Relaxed structures: Re3Ba on amorphous HfO2

The learned potential PET-MAD made the oxide and the electrode by melting and quenching. DFT then relaxed the atoms toward forces of 0.1 eV/Å.

A periodic stack of oxide and electrode (Ba11Hf42O84Re34), relaxed in r2SCAN:
171
Lattice="10.5 0 0 0 10.5 0 0 0 26.231" pbc="T T T"
Hf 3.224 2.025 0.127
O 7.273 0.919 0.198
O 4.546 3.654 0.272
Hf 3.18 7.552 0.307
O 10.382 5.63 0.773
Hf 5.758 10.162 0.821
Hf 6.689 2.759 0.868
O 4.699 6.352 0.919
Hf 6.679 6.328 1.105
O 1.536 8.416 1.137
O 8.829 3.65 1.186
O 7.051 8.426 1.162
O 2.149 0.767 1.256
O 9.621 8.271 1.409
O 4.236 8.916 1.443
O 2.322 5.935 1.522
O 5.106 1.524 1.577
Hf 0.52 3.793 1.62
Hf 0.373 10.139 1.593
Hf 3.904 4.677 2.095
O 6.08 4.57 2.248
Hf 0.516 6.906 2.198
O 0.133 1.917 2.363
O 8.14 6.257 2.49
O 9.002 10.265 2.671
O 7.379 2.293 2.836
O 6.231 10.094 2.892
Hf 8.069 8.438 3.031
Hf 2.287 1.595 3.234
O 0.568 5.058 3.338
O 4.031 2.943 3.535
Hf 7.689 4.419 3.531
Hf 4.481 8.91 3.532
O 1.151 10.257 3.467
O 6.046 7.526 3.567
O 3.781 0.322 3.749
Hf 9.142 1.42 3.834
Hf 5.68 1.398 3.893
O 2.599 7.967 3.898
O 3.842 5.48 3.96
O 10.008 7.731 3.979
O 9.233 3.399 4.511
O 1.385 2.431 4.805
O 6.273 3.677 4.84
O 7.852 5.793 5.017
O 7.466 1.08 5.101
O 7.828 8.545 5.101
Hf 0.642 4.202 5.161
Hf 0.896 9.255 5.225
O 9.879 0.305 5.345
Hf 4.32 3.872 5.35
Hf 3.031 6.713 5.431
Hf 6.335 7.05 5.623
O 4.509 8.245 5.687
O 4.64 1.846 5.89
O 2.449 4.725 5.972
Hf 9.39 7.002 5.997
O 1.15 7.206 5.971
O 4.948 5.695 6.335
O 2.353 9.948 6.319
Hf 4.464 10.372 6.33
Hf 8.136 10.155 6.381
O 10.023 5.125 6.616
O 9.842 8.827 6.796
Ba 7.855 3.603 7.056
O 7.619 7.028 7.192
O 6.215 10.002 7.208
Ba 0.734 10.39 8.773
Ba 5.853 6.519 9.223
Ba 0.668 5.776 9.439
Ba 6.393 0.465 9.774
Re 6.565 3.407 11.347
Re 1.348 8.421 11.292
Re 8.02 5.312 11.995
Re 4.98 5.109 12.138
Re 3.694 7.581 12.096
Re 9.454 7.711 12.187
Re 9.058 2.129 12.296
Re 6.5 7.616 12.328
Re 2.607 10.448 12.288
Re 1.297 2.289 12.425
Re 4.146 2.303 12.409
Re 2.509 4.675 12.414
Re 10.432 4.721 12.446
Re 10.439 10.399 12.36
Re 7.835 9.816 12.754
Re 5.104 9.857 12.767
Re 6.594 1.626 13.124
Re 1.283 6.843 13.18
Re 6.6 5.833 14.1
Re 8.08 3.61 14.214
Re 2.665 8.801 14.229
Re 3.797 5.889 14.295
Re 9.215 5.97 14.328
Re 10.423 8.825 14.354
Re 0.027 3.024 14.461
Re 5.114 3.62 14.464
Re 1.291 0.62 14.592
Re 9.061 0.917 14.566
Re 3.971 0.959 14.579
Re 2.676 3.106 14.59
Re 5.063 8.043 14.58
Re 7.986 8.194 14.659
Re 6.362 10.079 15.164
Re 6.705 1.942 15.616
Ba 1.228 6.122 16.535
Ba 6.38 5.922 17.224
Ba 3.692 9.453 17.526
Ba 9.459 3.168 17.614
Ba 8.844 9.699 17.598
Ba 3.846 2.846 17.988
O 7.69 7.54 18.987
O 7.903 4.557 19.229
O 0.291 6.014 19.248
O 2.811 0.61 19.622
O 10.077 1.753 19.716
O 5.159 9.428 19.817
Hf 8.867 6.138 19.985
O 2.135 3.418 20.351
O 7.657 10.296 20.391
Hf 6.807 8.534 20.486
O 5.014 2.316 20.628
Hf 1.35 1.498 20.665
Hf 6.604 3.894 20.765
Hf 4.365 0.346 20.986
Hf 1.4 5.512 20.962
O 0.033 10.139 21.127
Hf 8.937 0.994 21.258
O 9.939 5.137 21.441
O 7.204 5.747 21.354
O 8.674 7.762 21.471
O 8.119 2.848 21.648
O 1.178 7.269 21.868
Hf 3.586 3.489 21.971
O 3.354 5.721 21.98
O 2.875 1.425 22.168
O 5.966 7.946 22.249
O 3.52 9.183 22.198
O 0.062 1.918 22.413
Hf 10.428 8.618 22.426
O 5.508 3.994 22.491
O 1.455 4.121 22.665
O 5.256 0.482 22.904
Hf 9.703 3.8 22.898
Hf 7.49 6.774 23.147
Hf 4.068 7.357 23.073
O 8.537 0.471 23.325
O 1.056 9.81 23.628
O 8.039 4.88 23.718
O 9.05 8.102 23.939
Hf 3.22 10.417 23.855
O 3.582 3.57 24.085
O 5.639 6.314 24.079
Hf 6.715 0.708 24.242
O 10.458 5.258 24.329
Hf 0.025 1.003 24.365
Hf 5.485 4.292 24.523
Hf 1.869 4.711 24.564
O 1.984 1.327 24.822
O 6.493 2.604 24.811
O 9.671 2.834 24.768
O 2.904 6.337 24.794
O 3.641 8.635 24.761
O 6.737 9.382 25.12
O 4.489 0.595 25.456
Hf 8.97 4.829 25.69
O 8.078 6.718 25.788
Hf 8.537 8.71 25.829
O 9.935 10.333 25.938
O 6.876 4.658 26.105
O 1.627 3.533 26.193

A periodic stack of oxide and electrode (Ba11Hf42O84Re34), relaxed in r2SCAN:
171
Lattice="10.5 0 0 0 10.5 0 0 0 24.9571" pbc="T T T"
O 5.187 3.497 0.113
O 6.388 5.672 0.372
O 2.867 7.368 0.498
Hf 0.824 0.86 0.575
Hf 4.33 5.62 0.645
O 9.019 0.52 0.72
O 9.124 7.236 0.734
O 7.162 9.03 0.804
Hf 7.446 3.835 0.888
O 0.314 9.158 1.046
Hf 3.601 2.527 1.133
O 5.023 0.87 1.35
Hf 0.792 7.068 1.302
O 1.563 2.845 1.461
Hf 7.239 7.118 1.551
O 2.368 10.409 1.743
Hf 3.831 9.03 1.79
O 9.242 3.165 1.928
O 0.607 5.166 1.896
O 3.956 4.41 2.189
O 5.189 7.193 2.186
O 6.889 2.529 2.455
O 7.44 5.186 2.529
O 0.263 1.15 2.616
Hf 8.642 1.168 2.607
O 2.371 8.016 2.919
O 3.58 2.127 3.186
Hf 0.861 9.708 3.201
Hf 0.285 3.497 3.273
O 0.105 7.542 3.35
O 7.088 0.173 3.51
O 7.659 7.731 3.497
O 4.641 9.614 3.464
Hf 5.289 1.011 3.59
O 9.434 9.952 3.767
Hf 7.508 3.933 4.148
Hf 3.712 3.924 4.212
O 1.87 4.749 4.225
O 8.801 2.325 4.292
Hf 5.816 7.066 4.321
O 9.503 4.737 4.369
O 5.63 3.171 4.644
O 4.151 5.935 4.594
Hf 2.258 6.884 4.634
Hf 9.424 6.707 4.703
O 1.688 10.303 4.873
Hf 7.9 9.506 4.99
O 7.096 5.781 5.124
O 0.618 2.574 5.242
O 5.135 0.68 5.669
O 6.101 8.502 5.653
O 0.672 6.667 5.836
O 3.348 2.812 5.976
O 3.164 8.079 5.953
O 8.857 8.061 6.04
Hf 1.987 1.285 6.115
O 8.314 0.362 6.343
Hf 9.304 2.07 6.268
O 7.538 3.217 6.39
Hf 4.491 9.434 6.698
Hf 5.587 2.561 6.754
Ba 1.495 4.57 7.35
O 2.995 0.185 7.483
O 0.393 1.233 7.457
Ba 7.39 6.797 7.866
Ba 1.209 8.627 8.114
Re 8.151 3.45 8.572
Re 5.036 4.683 8.553
Ba 7.614 10.394 8.866
Re 10.029 2.025 9.146
Re 4.213 0.67 9.255
Re 4.993 8.845 9.43
Re 5.7 2.563 9.723
Re 3.972 6.627 9.807
Re 9.616 4.862 10.058
Re 3.423 3.916 10.249
Re 0.955 3.221 10.642
Re 6.252 5.249 10.659
Re 1.708 5.868 10.7
Re 7.951 3.079 11.111
Re 9.518 1.166 11.436
Re 3.207 1.765 11.39
Re 0.007 7.388 11.427
Re 6.274 7.631 11.399
Re 8.659 9.086 11.6
Ba 3.034 9.156 11.825
Re 8.435 6.053 11.865
Re 5.155 3.577 12.196
Re 3.973 5.878 12.334
Ba 6.284 0.473 12.724
Re 1.086 1.486 12.858
Re 9.979 3.755 12.854
Re 2.196 3.901 12.88
Re 0.102 9.605 13.1
Re 1.495 6.399 13.298
Re 7.273 4.193 13.486
Re 6.226 6.491 13.671
Re 8.204 7.993 13.774
Re 9.155 5.617 14.359
Re 3.761 7.111 14.484
Re 0.077 7.935 14.883
Re 0.912 4.672 15.072
Ba 3.006 10.421 15.294
Ba 4.278 4.032 15.63
Ba 9.865 0.789 15.895
Re 1.829 6.709 16.11
Ba 6.915 8.096 16.942
Ba 8.337 3.946 17.259
O 1.726 0.203 17.55
O 3.855 4.767 18.241
O 1.679 6.89 18.162
O 9.769 9.934 18.24
O 4.236 1.726 18.251
Hf 1.928 4.865 18.342
Hf 1.007 8.866 18.272
O 7.684 1.433 18.748
O 1.371 2.917 18.914
O 4.973 7.657 19.04
Hf 2.521 1.204 19.126
O 6.388 3.825 19.337
Hf 5.277 5.657 19.296
O 7.982 8.274 19.427
Hf 5.828 1.727 19.544
O 9.409 4.391 19.62
O 2.531 9.514 19.622
Hf 8.398 10.21 19.634
O 6.192 10.181 19.778
Hf 9.044 6.729 19.962
O 0.111 8.089 20.186
Hf 4.51 9.171 20.219
O 1.794 4.976 20.462
O 7.061 6.071 20.535
O 4.065 0.843 20.668
Hf 0.483 3.447 20.862
Hf 7.797 4.013 20.926
O 1.55 1.637 21.126
O 4.475 5.587 21.083
O 9.505 10.481 21.293
O 6.622 2.282 21.387
O 9.225 2.74 21.75
O 9.26 5.566 21.738
Hf 0.497 9.195 21.922
O 4.895 8.309 21.98
Hf 2.768 5.167 22.349
Hf 6.063 6.524 22.336
O 3.829 3.22 22.395
O 2.115 7.095 22.405
Hf 3.037 1.296 22.512
O 2.432 9.753 22.619
O 1.1 4.033 22.728
O 6.739 4.592 22.655
Hf 5.688 2.897 23.126
O 9.953 8.114 23.143
Hf 9.022 1.377 23.249
O 4.988 0.958 23.305
O 7.492 7.288 23.428
Hf 3.402 8.14 23.47
O 7.757 10.246 23.5
Hf 9.208 6.201 23.593
O 4.413 6.26 23.561
O 0.021 10.466 23.68
O 7.322 2.192 24.317
O 10.398 2.334 24.391
O 2.572 1.501 24.499
O 0.584 6.142 24.46
Hf 6.12 0.06 24.738
O 2.782 4.544 24.683
O 8.979 4.545 24.679
O 4.644 9.159 24.809
Hf 9.035 9.154 24.756
Hf 0.725 4.118 24.943

A periodic stack of oxide and electrode (Ba11Hf42O84Re34), relaxed in r2SCAN:
171
Lattice="10.5 0 0 0 10.5 0 0 0 26.7474" pbc="T T T"
Hf 5.862 1.743 0.02
Hf 8.758 9.408 0.241
Hf 5.781 6.78 0.341
O 2.209 0.379 0.608
O 10.193 8.03 0.614
O 1.685 5.197 0.941
O 4.721 0.291 0.999
O 7.187 8.522 1.111
O 7.37 0.739 1.188
O 2.174 8.157 1.297
O 5.444 3.002 1.49
O 7.234 5.613 1.451
O 4.258 5.651 1.539
O 4.714 8.299 1.518
O 9.73 4.856 1.644
O 0.191 2.272 1.805
O 2.803 2.958 1.894
O 9.77 10.129 1.933
Hf 6.087 9.774 2.377
Hf 3.032 0.907 2.523
Hf 8.782 1.428 2.541
Hf 0.975 4.08 2.486
Hf 0.433 8.476 2.548
Hf 4.425 4.011 2.794
Hf 3.839 7.222 2.977
O 7.953 3.19 3.11
Hf 8.36 5.196 3.133
O 1.835 9.96 3.191
O 9.487 7.054 3.313
O 1.771 6.887 3.408
O 4.551 0.149 3.578
O 7.603 0.048 3.671
O 5.058 5.704 3.84
O 5.59 8.374 3.853
O 2.484 4.459 3.998
O 10.208 4.225 4.165
O 9.828 1.282 4.264
O 2.197 1.749 4.412
O 4.861 2.975 4.496
O 10.427 9.047 4.621
O 7.67 6.107 4.965
Hf 1.308 0.004 5.139
O 3.547 7.512 5.051
Hf 2.067 6.147 5.272
Hf 9.281 7.43 5.309
Hf 8.355 0.165 5.546
Hf 4.804 9.335 5.492
Hf 10.048 2.779 5.607
Hf 3.017 3.174 5.762
Hf 5.583 6.057 5.769
O 6.266 0.328 6.016
Hf 6.051 2.499 6.007
O 2.963 9.961 6.013
O 8.16 2.219 6.194
O 3.588 5.121 6.236
O 0.333 6.548 6.17
O 8.432 8.896 6.387
O 10.457 0.795 6.502
O 1.189 3.455 6.561
O 6.236 4.39 6.672
O 5.593 7.852 6.683
O 4.35 2.364 7.016
Ba 10.329 0.17 9.094
Ba 5.21 3.585 9.42
Ba 0.425 5.128 9.351
Ba 6.203 8.547 9.382
Re 1.805 8.467 10.483
Re 3.473 6.448 10.583
Re 3.133 0.06 11.149
Re 9.544 7.87 11.593
Re 1.66 2.035 11.793
Re 5.565 6.145 11.908
Re 9.582 1.798 12.05
Re 2.998 4.606 12.148
Re 4.297 2.275 12.246
Re 8.111 5.663 12.177
Re 3.853 8.357 12.177
Re 1.328 6.856 12.326
Re 0.677 9.773 12.325
Re 8.402 10.042 12.27
Re 6.977 1.931 12.353
Re 0.471 4.231 12.688
Re 5.622 10.33 12.664
Re 6.886 8.02 12.848
Re 5.787 4.054 13.35
Re 2.79 0.246 13.606
Re 8.435 3.608 13.571
Re 9.787 6.409 13.859
Re 4.303 6.581 14.072
Re 2.45 2.981 14.216
Re 9.708 8.872 14.211
Re 0.308 1.685 14.271
Re 2.091 8.236 14.292
Re 2.001 5.53 14.666
Re 4.719 8.98 14.687
Re 4.54 1.862 14.781
Re 10.364 4.115 15.123
Ba 7.622 0.639 15.404
Re 4.346 4.436 15.369
Re 0.883 10.164 15.549
Ba 7.207 6.194 15.723
Re 3.428 10.461 16.069
Ba 0.052 7.282 17.249
Ba 2.23 2.75 17.45
Ba 3.939 7.398 17.607
Ba 5.902 3.023 18.279
Ba 9.771 1.382 18.893
O 0.714 7.831 19.735
O 1.915 1.05 19.801
O 3.666 8.719 19.901
O 4.017 3.57 20.176
Hf 1.802 9.466 20.313
O 5.152 0.866 20.361
O 7.948 0.767 20.572
O 9.023 5.713 20.729
O 5.479 6.287 20.689
O 6.958 8.659 20.655
O 7.274 3.427 20.78
Hf 3.365 1.813 20.961
O 10.139 2.763 21.032
Hf 5.051 9.413 21.142
O 10.45 10.32 21.12
O 2.164 5.737 21.341
Hf 4.033 5.147 21.41
Hf 0.444 6.765 21.418
Hf 7.299 6.79 21.352
Hf 6.527 1.78 21.688
Hf 8.508 9.795 21.799
O 3.079 10.388 21.79
Hf 8.847 4.016 21.919
O 9.25 7.848 22.238
O 1.54 8.316 22.206
Hf 0.388 1.412 22.392
O 2.185 2.539 22.473
O 6.584 10.389 22.593
O 4.673 1.933 22.67
O 7.475 5.42 22.919
O 4.564 8.697 22.986
O 4.789 4.674 23.128
O 10.243 5.534 23.073
O 6.972 7.76 23.187
O 9.126 0.576 23.258
O 7.31 2.798 23.348
O 10.034 2.879 23.56
Hf 2.679 9.278 23.572
O 1.589 0.515 23.936
Hf 8.636 6.766 24.14
Hf 3.325 1.836 24.179
Hf 6.293 4.446 24.431
Hf 6.282 9.277 24.353
Hf 0.373 4.409 24.669
Hf 8.553 1.963 24.818
O 3.969 0.018 24.896
O 2.079 5.457 25.11
O 8.257 8.617 25.14
O 6.928 0.599 25.288
O 2.179 8.385 25.327
O 4.615 2.805 25.457
O 1.938 2.878 25.523
O 7.282 6.099 25.589
O 10.059 6.054 25.724
O 5.043 5.324 25.844
O 5.244 8.338 25.79
O 9.694 0.627 26.053
O 7.263 3.213 26.084
O 9.909 3.231 26.147
Hf 3.294 4.582 26.494
Hf 1.346 6.934 26.541
Hf 0.771 1.627 26.729
Hf 8.558 4.798 26.691
Hf 3.542 9.195 26.726
